Relaxed structures: P63/mmc Lu(0001) on P63/mmc Tb(0001)

13 cells of Lu(0001) on 12 of Tb(0001), with [2-750] along [1-100]; the film is strained by −0.2% and −0.2% in the plane and +0.1% along its normal. The learned potential PET-MAD placed the film on the substrate, for up to three pairs of terminations. DFT then relaxed up to 6 Å on each side of the interface, with the rest of the substrate held and the rest of the film rigid, and the same atoms of each slab alone.

The interface (Lu65Tb60), relaxed in r2SCAN+rVV10:
125
Lattice="0 12.5959 0 -10.9084 -6.298 0 0 0 38.4" pbc="T T F"
Tb -7.272 -2.112 6.708
Tb -9.09 1.037 6.708
Tb -5.454 1.037 6.708
Tb -1.818 1.037 6.708
Tb -7.272 4.186 6.708
Tb -3.636 4.186 6.708
Tb 0 4.186 6.708
Tb -9.09 7.335 6.708
Tb -5.454 7.335 6.708
Tb -1.818 7.335 6.708
Tb -3.636 10.484 6.708
Tb 0 10.484 6.708
Tb -9.09 -1.053 9.443
Tb -5.454 -1.053 9.443
Tb -7.272 2.096 9.443
Tb -3.636 2.096 9.443
Tb 0 2.096 9.443
Tb -9.09 5.245 9.443
Tb -5.454 5.245 9.443
Tb -1.818 5.245 9.443
Tb -7.272 8.394 9.443
Tb -3.636 8.394 9.443
Tb 0 8.394 9.443
Tb -1.818 11.543 9.443
Tb -9.09 -5.248 12.301
Tb -7.272 -2.099 12.301
Tb -3.636 -2.099 12.301
Tb -9.09 1.05 12.301
Tb -5.454 1.05 12.301
Tb -1.818 1.05 12.301
Tb -7.272 4.199 12.301
Tb -3.636 4.199 12.301
Tb 0 4.199 12.301
Tb -5.454 7.348 12.301
Tb -1.818 7.348 12.301
Tb 0 10.497 12.301
Tb -5.511 -1.052 15.122
Tb -9.132 -1.038 15.11
Tb -1.827 -1.036 15.128
Tb -10.898 2.138 15.111
Tb -7.264 2.077 15.111
Tb -3.639 2.099 15.131
Tb -0.01 2.109 15.131
Tb -9.065 5.221 15.123
Tb -5.423 5.241 15.103
Tb -1.809 5.303 15.121
Tb -7.305 8.373 15.1
Tb -3.658 8.441 15.102
Tb -5.45 7.337 17.816
Tb -7.426 -2.169 17.891
Tb -3.741 -1.988 17.929
Tb -9.089 1.065 17.878
Tb -7.141 4.105 17.893
Tb -3.481 4.232 17.932
Tb -9.13 7.215 17.936
Tb -1.795 7.525 17.893
Tb -5.444 1.034 17.956
Tb -1.81 1.06 17.954
Tb -10.905 4.24 17.953
Tb -0.017 4.204 17.953
Lu -6.154 -1.735 20.825
Lu -9.595 -0.798 20.773
Lu -3.732 0.564 20.807
Lu -7.203 1.645 20.773
Lu -10.504 2.481 20.777
Lu -1.356 3.04 20.804
Lu -8.084 5.102 20.825
Lu -2.157 6.292 20.844
Lu -0.386 12.323 20.808
Lu -8.786 -4.034 20.851
Lu -4.806 3.977 20.854
Lu -2.805 9.711 20.869
Lu -5.468 7.434 20.98
Lu -10.246 -2.728 23.542
Lu -1.826 1.111 23.536
Lu -5.205 2.047 23.543
Lu -8.55 3.062 23.548
Lu -0.946 10.319 23.549
Lu -6.847 -3.7 23.595
Lu -4.297 -1.34 23.555
Lu -7.695 -0.336 23.551
Lu -2.722 4.476 23.555
Lu -6.056 5.481 23.593
Lu -9.374 6.503 23.55
Lu -0.157 6.915 23.552
Lu -3.494 7.868 23.599
Lu -8.83 -4.211 26.28
Lu -6.313 -1.788 26.28
Lu -9.669 -0.819 26.28
Lu -3.795 0.634 26.28
Lu -7.152 1.603 26.28
Lu -10.508 2.572 26.28
Lu -1.278 3.056 26.28
Lu -4.634 4.025 26.28
Lu -7.991 4.994 26.28
Lu -2.117 6.447 26.28
Lu -5.473 7.416 26.28
Lu -2.956 9.839 26.28
Lu -0.439 12.261 26.28
Lu -6.874 -3.726 28.995
Lu -10.23 -2.757 28.995
Lu -4.356 -1.304 28.995
Lu -7.713 -0.335 28.995
Lu -1.839 1.118 28.995
Lu -5.195 2.087 28.995
Lu -8.552 3.056 28.995
Lu -2.678 4.509 28.995
Lu -6.034 5.478 28.995
Lu -9.391 6.447 28.995
Lu -0.161 6.932 28.995
Lu -3.517 7.901 28.995
Lu -1 10.323 28.995
Lu -8.839 -4.221 31.631
Lu -6.321 -1.799 31.631
Lu -9.678 -0.83 31.631
Lu -3.804 0.624 31.631
Lu -7.16 1.593 31.631
Lu -10.517 2.562 31.631
Lu -1.287 3.046 31.631
Lu -4.643 4.015 31.631
Lu -8 4.984 31.631
Lu -2.126 6.437 31.631
Lu -5.482 7.406 31.631
Lu -2.965 9.828 31.631
Lu -0.448 12.251 31.631

The strained slab of P63/mmc Lu(0001) alone (Lu65), relaxed in r2SCAN+rVV10:
65
Lattice="0 12.5959 0 -10.9084 -6.298 0 0 0 24" pbc="T T F"
Lu -8.823 -4.21 6.577
Lu -6.306 -1.788 6.577
Lu -9.662 -0.819 6.577
Lu -3.789 0.634 6.577
Lu -7.145 1.603 6.577
Lu -10.502 2.572 6.577
Lu -1.271 3.056 6.577
Lu -4.628 4.025 6.577
Lu -7.984 4.994 6.577
Lu -2.11 6.448 6.577
Lu -5.467 7.417 6.577
Lu -2.95 9.839 6.577
Lu -0.432 12.261 6.577
Lu -6.867 -3.716 9.265
Lu -10.224 -2.747 9.265
Lu -4.35 -1.294 9.265
Lu -7.706 -0.325 9.265
Lu -1.833 1.129 9.265
Lu -5.189 2.098 9.265
Lu -8.545 3.067 9.265
Lu -2.672 4.52 9.265
Lu -6.028 5.489 9.265
Lu -9.385 6.458 9.265
Lu -0.154 6.942 9.265
Lu -3.511 7.911 9.265
Lu -0.993 10.334 9.265
Lu -8.822 -4.207 12
Lu -6.304 -1.785 12
Lu -9.661 -0.816 12
Lu -3.787 0.637 12
Lu -7.143 1.606 12
Lu -10.5 2.575 12
Lu -1.27 3.06 12
Lu -4.626 4.029 12
Lu -7.982 4.997 12
Lu -2.109 6.451 12
Lu -5.465 7.42 12
Lu -2.948 9.842 12
Lu -0.43 12.264 12
Lu -6.865 -3.723 14.715
Lu -10.222 -2.754 14.715
Lu -4.348 -1.301 14.715
Lu -7.704 -0.332 14.715
Lu -1.83 1.122 14.715
Lu -5.187 2.091 14.715
Lu -8.543 3.059 14.715
Lu -2.67 4.513 14.715
Lu -6.026 5.482 14.715
Lu -9.382 6.451 14.715
Lu -0.152 6.935 14.715
Lu -3.509 7.904 14.715
Lu -0.991 10.326 14.715
Lu -8.83 -4.218 17.351
Lu -6.313 -1.795 17.351
Lu -9.669 -0.826 17.351
Lu -3.796 0.627 17.351
Lu -7.152 1.596 17.351
Lu -10.508 2.565 17.351
Lu -1.278 3.049 17.351
Lu -4.635 4.018 17.351
Lu -7.991 4.987 17.351
Lu -2.117 6.441 17.351
Lu -5.474 7.41 17.351
Lu -2.956 9.832 17.351
Lu -0.439 12.254 17.351
